Relaxed structures from a DFT study of CH2CH adsorbed on Rh(111) precovered with 6.0 CH3C per nm²

They can include metastable forms and reference structures, such as a clean host or a free molecule. Learned potentials proposed many of the starting structures, and made any amorphous part.

A slab (C14H21Rh64), relaxed in rev-vdW-DF2 with the first 32 atoms held:
99
Lattice="10.7803 0 0 -5.3901 9.336 0 0 0 22.5" pbc="T T F"
Rh 0 1.556 6
Rh 2.695 1.556 6
Rh 5.39 1.556 6
Rh 8.085 1.556 6
Rh -1.347 3.89 6
Rh 1.347 3.89 6
Rh 4.043 3.89 6
Rh 6.738 3.89 6
Rh -2.695 6.224 6
Rh 0 6.224 6
Rh 2.695 6.224 6
Rh 5.39 6.224 6
Rh -4.043 8.558 6
Rh -1.348 8.558 6
Rh 1.348 8.558 6
Rh 4.043 8.558 6
Rh 1.347 0.778 8.2
Rh 4.043 0.778 8.2
Rh 6.738 0.778 8.2
Rh 9.433 0.778 8.2
Rh 0 3.112 8.2
Rh 2.695 3.112 8.2
Rh 5.39 3.112 8.2
Rh 8.085 3.112 8.2
Rh -1.347 5.446 8.2
Rh 1.347 5.446 8.2
Rh 4.043 5.446 8.2
Rh 6.738 5.446 8.2
Rh -2.695 7.78 8.2
Rh 0 7.78 8.2
Rh 2.695 7.78 8.2
Rh 5.39 7.78 8.2
Rh -4.027 7.001 10.345
Rh 0.003 9.334 10.35
Rh 2.694 9.327 10.348
Rh -0.001 0.001 10.366
Rh 1.349 2.343 10.387
Rh 4.054 2.326 10.353
Rh 6.728 2.339 10.378
Rh 9.419 2.337 10.36
Rh -2.691 4.667 10.368
Rh 0.007 4.685 10.354
Rh 2.692 4.663 10.394
Rh 5.375 4.676 10.37
Rh -1.35 7.005 10.356
Rh 1.352 7.007 10.396
Rh 4.037 6.996 10.385
Rh -2.702 9.332 10.389
Rh 0.045 1.55 12.631
Rh 5.314 1.554 12.594
Rh -1.358 3.822 12.618
Rh 1.246 3.899 12.592
Rh 6.772 3.894 12.639
Rh -2.736 6.235 12.614
Rh 5.374 6.228 12.605
Rh -1.326 8.545 12.61
Rh -4.09 8.559 12.628
Rh 1.336 8.598 12.597
Rh 4.008 8.576 12.629
Rh 2.668 1.541 12.719
Rh 8.064 1.574 12.697
Rh 4.049 3.893 12.735
Rh 0.01 6.225 12.7
Rh 2.673 6.175 12.797
C 1.279 0.719 13.93
C 4.073 2.283 13.937
C 8.083 3.169 13.922
C -1.43 7.036 13.864
C 2.667 9.295 13.883
C 4.171 5.475 13.969
C 1.272 5.866 14.276
C 1.128 4.447 14.611
H 1.979 3.965 15.118
H 0.173 4.162 15.083
H 1.294 6.637 15.066
C 1.146 0.678 15.412
C 4.235 2.156 15.412
C 8.12 3.292 15.407
C 4.363 5.596 15.441
C -1.508 7.099 15.353
C 2.604 9.202 15.37
H 0.273 0.069 15.7
H 7.052 0.301 15.749
H 4.299 1.092 15.7
H 5.156 2.661 15.746
H 8.021 4.349 15.708
H 4.466 6.658 15.723
H -2.503 7.452 15.671
H 2.654 8.15 15.699
H 8.833 0.409 15.837
H 1.015 1.693 15.828
H 9.07 2.901 15.814
H 5.285 5.076 15.751
H -1.333 6.106 15.802
H -0.744 7.789 15.756
H 2.039 0.232 15.879
H 7.296 2.726 15.874
H 3.387 2.605 15.959
H 3.515 5.17 16.006

A slab (C14H21Rh64), relaxed in rev-vdW-DF2 with the first 32 atoms held:
99
Lattice="10.7803 0 0 -5.3901 9.336 0 0 0 22.5" pbc="T T F"
Rh 0 1.556 6
Rh 2.695 1.556 6
Rh 5.39 1.556 6
Rh 8.085 1.556 6
Rh -1.347 3.89 6
Rh 1.347 3.89 6
Rh 4.043 3.89 6
Rh 6.738 3.89 6
Rh -2.695 6.224 6
Rh 0 6.224 6
Rh 2.695 6.224 6
Rh 5.39 6.224 6
Rh -4.043 8.558 6
Rh -1.348 8.558 6
Rh 1.348 8.558 6
Rh 4.043 8.558 6
Rh 1.347 0.778 8.2
Rh 4.043 0.778 8.2
Rh 6.738 0.778 8.2
Rh 9.433 0.778 8.2
Rh 0 3.112 8.2
Rh 2.695 3.112 8.2
Rh 5.39 3.112 8.2
Rh 8.085 3.112 8.2
Rh -1.347 5.446 8.2
Rh 1.347 5.446 8.2
Rh 4.043 5.446 8.2
Rh 6.738 5.446 8.2
Rh -2.695 7.78 8.2
Rh 0 7.78 8.2
Rh 2.695 7.78 8.2
Rh 5.39 7.78 8.2
Rh 8.084 0.001 10.349
Rh 1.338 2.331 10.341
Rh 6.738 2.344 10.346
Rh 5.383 9.333 10.349
Rh 4.036 2.328 10.366
Rh 9.427 2.334 10.374
Rh -2.691 4.669 10.369
Rh 0.002 4.671 10.372
Rh 2.687 4.673 10.384
Rh 5.378 4.667 10.379
Rh -4.035 7 10.354
Rh -1.338 6.999 10.381
Rh 1.342 7.011 10.361
Rh 4.046 7.007 10.398
Rh -2.706 9.327 10.398
Rh -0.009 9.33 10.386
Rh 0.006 1.593 12.591
Rh 2.726 1.605 12.624
Rh 8.063 1.56 12.591
Rh 1.333 3.821 12.611
Rh -1.341 3.939 12.601
Rh 6.752 3.875 12.613
Rh 4.006 3.955 12.635
Rh -2.709 6.244 12.571
Rh 1.37 8.528 12.603
Rh 4.009 8.625 12.603
Rh 5.379 1.564 12.708
Rh 2.71 6.238 12.747
Rh 5.394 6.202 12.729
Rh -1.357 8.614 12.654
Rh -0.015 6.214 12.755
Rh -4.083 8.556 12.756
C 10.659 0.115 13.871
C 3.981 0.805 13.925
C 6.802 2.365 13.88
C -3.941 6.934 13.932
C 1.344 7.108 13.945
C 4.053 5.4 13.978
C -0.517 4.828 14.222
C 0.641 4.006 14.588
H -1.22 5.197 14.991
H 0.4 3.041 15.063
H 1.456 4.51 15.13
C 10.474 0.244 15.347
C 3.845 0.839 15.409
C 6.952 2.396 15.364
C -3.686 6.797 15.395
C 1.319 7.321 15.419
C 4.103 5.263 15.459
H 9.706 1.007 15.564
H 7.85 2.972 15.648
H 2.952 0.279 15.732
H 7.232 5.734 15.66
H -2.765 7.339 15.671
H 0.391 7.844 15.71
H 2.179 7.936 15.737
H 0.632 0.544 15.847
H 7.052 1.373 15.767
H 3.743 1.88 15.764
H 6.074 2.863 15.843
H 3.279 4.632 15.834
H 5.052 4.795 15.769
H 4.744 8.629 15.792
H 4.727 0.396 15.904
H 4.032 6.246 15.956
H 1.349 6.368 15.975
H 6.268 7.192 16.007

A slab (C14H21Rh64), relaxed in rev-vdW-DF2 with the first 32 atoms held:
99
Lattice="10.7803 0 0 -5.3901 9.336 0 0 0 22.5" pbc="T T F"
Rh 0 1.556 6
Rh 2.695 1.556 6
Rh 5.39 1.556 6
Rh 8.085 1.556 6
Rh -1.347 3.89 6
Rh 1.347 3.89 6
Rh 4.043 3.89 6
Rh 6.738 3.89 6
Rh -2.695 6.224 6
Rh 0 6.224 6
Rh 2.695 6.224 6
Rh 5.39 6.224 6
Rh -4.043 8.558 6
Rh -1.348 8.558 6
Rh 1.348 8.558 6
Rh 4.043 8.558 6
Rh 1.347 0.778 8.2
Rh 4.043 0.778 8.2
Rh 6.738 0.778 8.2
Rh 9.433 0.778 8.2
Rh 0 3.112 8.2
Rh 2.695 3.112 8.2
Rh 5.39 3.112 8.2
Rh 8.085 3.112 8.2
Rh -1.347 5.446 8.2
Rh 1.347 5.446 8.2
Rh 4.043 5.446 8.2
Rh 6.738 5.446 8.2
Rh -2.695 7.78 8.2
Rh 0 7.78 8.2
Rh 2.695 7.78 8.2
Rh 5.39 7.78 8.2
Rh -1.345 2.336 10.347
Rh -2.696 9.323 10.344
Rh 5.39 9.331 10.344
Rh 5.389 0 10.367
Rh 1.338 2.337 10.377
Rh 4.026 2.34 10.355
Rh 6.734 2.325 10.356
Rh -0.005 4.675 10.376
Rh 2.694 4.684 10.394
Rh 5.394 4.676 10.356
Rh 8.08 4.662 10.364
Rh -4.035 6.998 10.39
Rh -1.337 6.994 10.38
Rh 1.349 6.996 10.375
Rh 4.033 7.012 10.364
Rh 2.685 9.326 10.392
Rh -0.062 1.524 12.606
Rh 5.434 1.587 12.61
Rh 4.023 3.818 12.623
Rh -1.341 3.866 12.618
Rh 1.375 3.852 12.609
Rh 6.671 3.928 12.623
Rh -2.711 6.185 12.643
Rh -0.056 6.219 12.645
Rh -1.389 8.543 12.612
Rh 4.085 8.516 12.596
Rh -4.056 8.601 12.611
Rh 2.692 1.555 12.699
Rh 8.066 1.554 12.695
Rh 5.392 6.207 12.706
Rh 1.297 8.606 12.664
Rh 2.664 6.231 12.786
C 6.678 0.832 13.921
C -1.307 2.349 13.886
C 2.696 3.141 13.919
C 6.785 5.407 13.927
C 4.093 7.073 13.936
C -2.709 9.271 13.885
C 1.307 6.653 14.233
H 1.416 7.638 14.724
C 0.277 5.83 14.758
H 0.409 4.75 14.864
C 6.54 0.833 15.406
C -1.186 2.34 15.373
C 2.761 3.274 15.402
C 6.885 5.292 15.409
H -0.455 6.272 15.448
C 4.148 7.251 15.414
C -2.746 9.155 15.371
H 5.653 0.256 15.717
H 9.676 1.304 15.747
H -0.286 2.888 15.699
H 2.683 4.335 15.697
H 7.835 4.808 15.689
H 5.072 7.782 15.701
H -2.644 8.101 15.678
H 1.692 0.211 15.771
H 3.466 0.392 15.834
H 6.426 1.866 15.781
H 3.717 2.877 15.785
H 6.053 4.69 15.816
H 3.29 7.842 15.777
H 7.426 0.393 15.896
H 1.943 2.718 15.893
H 8.718 2.807 15.851
H 4.13 6.278 15.934
H 6.855 6.284 15.892

A slab (C14H21Rh64), relaxed in rev-vdW-DF2 with the first 32 atoms held:
99
Lattice="10.7803 0 0 -5.3901 9.336 0 0 0 22.5" pbc="T T F"
Rh 0 1.556 6
Rh 2.695 1.556 6
Rh 5.39 1.556 6
Rh 8.085 1.556 6
Rh -1.347 3.89 6
Rh 1.347 3.89 6
Rh 4.043 3.89 6
Rh 6.738 3.89 6
Rh -2.695 6.224 6
Rh 0 6.224 6
Rh 2.695 6.224 6
Rh 5.39 6.224 6
Rh -4.043 8.558 6
Rh -1.348 8.558 6
Rh 1.348 8.558 6
Rh 4.043 8.558 6
Rh 1.347 0.778 8.2
Rh 4.043 0.778 8.2
Rh 6.738 0.778 8.2
Rh 9.433 0.778 8.2
Rh 0 3.112 8.2
Rh 2.695 3.112 8.2
Rh 5.39 3.112 8.2
Rh 8.085 3.112 8.2
Rh -1.347 5.446 8.2
Rh 1.347 5.446 8.2
Rh 4.043 5.446 8.2
Rh 6.738 5.446 8.2
Rh -2.695 7.78 8.2
Rh 0 7.78 8.2
Rh 2.695 7.78 8.2
Rh 5.39 7.78 8.2
Rh 1.34 2.346 10.349
Rh 6.739 2.345 10.346
Rh 2.7 9.327 10.346
Rh -1.348 2.345 10.363
Rh 4.039 2.331 10.377
Rh -2.691 4.671 10.387
Rh -0.002 4.668 10.387
Rh 2.699 4.665 10.369
Rh 5.385 4.664 10.368
Rh -4.042 7.005 10.366
Rh -1.345 7.002 10.39
Rh 1.342 7.015 10.353
Rh 4.042 7.004 10.387
Rh -5.376 9.327 10.361
Rh -2.694 9.332 10.386
Rh -0.01 9.331 10.377
Rh 4.041 8.627 12.528
Rh -0.032 1.539 12.602
Rh 8.096 1.526 12.593
Rh 1.342 3.842 12.628
Rh 6.733 3.836 12.615
Rh -1.352 3.937 12.643
Rh 4.03 3.952 12.607
Rh -4.092 8.521 12.595
Rh 1.373 8.518 12.598
Rh -1.375 8.629 12.649
Rh 5.384 1.545 12.694
Rh 2.693 1.556 12.709
Rh -2.724 6.232 12.74
Rh -0.023 6.227 12.708
Rh 2.693 6.213 12.716
Rh 5.394 6.198 12.717
C 1.249 2.335 13.884
C 6.825 2.326 13.874
C 1.343 7.075 13.927
C 4.045 0.784 13.966
C -1.355 5.413 13.966
C 4.021 5.388 13.958
C 6.694 6.503 14.267
C -4.185 7.921 14.602
H 6.714 5.734 15.056
H 5.64 8.245 15.055
H -3.324 8.343 15.143
C 1.087 2.334 15.366
C 7.017 2.325 15.353
C 4.042 5.244 15.437
C 1.374 7.256 15.404
C 4.083 0.791 15.452
C -1.361 5.365 15.452
H 0.13 2.805 15.645
H 7.994 2.767 15.607
H 7.006 1.294 15.747
H 2.249 7.862 15.697
H 4.991 0.291 15.826
H 1.079 1.302 15.758
H 4.09 1.828 15.832
H 4.89 4.615 15.757
H -2.217 4.78 15.829
H 3.113 4.767 15.793
H -0.436 4.906 15.838
H 0.463 7.77 15.752
H 3.211 0.281 15.893
H 1.907 2.882 15.862
H 6.226 2.897 15.87
H 4.139 6.223 15.938
H 1.434 6.289 15.93
H -1.441 6.381 15.877

A slab (C14H21Rh64), relaxed in rev-vdW-DF2 with the first 32 atoms held:
99
Lattice="10.7803 0 0 -5.3901 9.336 0 0 0 22.5" pbc="T T F"
Rh 0 1.556 6
Rh 2.695 1.556 6
Rh 5.39 1.556 6
Rh 8.085 1.556 6
Rh -1.347 3.89 6
Rh 1.347 3.89 6
Rh 4.043 3.89 6
Rh 6.738 3.89 6
Rh -2.695 6.224 6
Rh 0 6.224 6
Rh 2.695 6.224 6
Rh 5.39 6.224 6
Rh -4.043 8.558 6
Rh -1.348 8.558 6
Rh 1.348 8.558 6
Rh 4.043 8.558 6
Rh 1.347 0.778 8.2
Rh 4.043 0.778 8.2
Rh 6.738 0.778 8.2
Rh 9.433 0.778 8.2
Rh 0 3.112 8.2
Rh 2.695 3.112 8.2
Rh 5.39 3.112 8.2
Rh 8.085 3.112 8.2
Rh -1.347 5.446 8.2
Rh 1.347 5.446 8.2
Rh 4.043 5.446 8.2
Rh 6.738 5.446 8.2
Rh -2.695 7.78 8.2
Rh 0 7.78 8.2
Rh 2.695 7.78 8.2
Rh 5.39 7.78 8.2
Rh 1.342 2.357 10.341
Rh -4.032 6.998 10.349
Rh 8.088 0 10.369
Rh 4.043 2.325 10.369
Rh 6.731 2.348 10.355
Rh 9.424 2.345 10.398
Rh 0.004 4.676 10.352
Rh 2.697 4.673 10.375
Rh 5.389 4.659 10.38
Rh 8.086 4.655 10.382
Rh -1.341 6.99 10.393
Rh 1.342 7.013 10.352
Rh 4.046 7 10.374
Rh -2.691 9.329 10.372
Rh -0.008 9.33 10.379
Rh 5.382 9.33 10.356
Rh 1.327 3.801 12.55
Rh 0.01 1.524 12.628
Rh 2.689 1.571 12.614
Rh 6.736 3.83 12.619
Rh 3.996 3.946 12.633
Rh -2.724 6.224 12.578
Rh -4.055 8.54 12.638
Rh 1.344 8.533 12.599
Rh -1.359 8.604 12.647
Rh 4.029 8.625 12.609
Rh 5.362 1.547 12.709
Rh 8.085 1.542 12.729
Rh -1.368 3.921 12.653
Rh 0.01 6.23 12.712
Rh 5.373 6.21 12.701
Rh 2.715 6.252 12.707
C 3.939 0.781 13.924
C 9.507 0.752 13.928
C 6.713 2.361 13.943
C -3.987 7.021 13.88
C 1.355 7.112 13.922
C 4.031 5.408 13.957
C -0.062 4.741 14.067
H 0.92 4.286 14.444
C -1.228 4.344 14.771
H -1.984 5.081 15.045
C 9.65 0.632 15.405
C 3.756 0.808 15.403
C 6.691 2.424 15.43
H -1.166 3.469 15.426
C 4.017 5.294 15.44
C -3.846 7.008 15.365
C 1.284 7.239 15.404
H 10.596 0.124 15.653
H 2.803 0.328 15.677
H -2.887 7.46 15.668
H 0.359 7.766 15.693
H 8.818 0.054 15.843
H 3.724 1.847 15.772
H 5.749 2.869 15.788
H 7.525 3.028 15.819
H 3.136 4.722 15.782
H 4.919 4.774 15.801
H 6.909 5.973 15.751
H 2.146 7.804 15.796
H 4.575 0.283 15.926
H 6.769 1.412 15.864
H 9.664 1.617 15.9
H 1.271 6.251 15.895
H 3.988 6.289 15.917
H 6.116 7.562 15.855
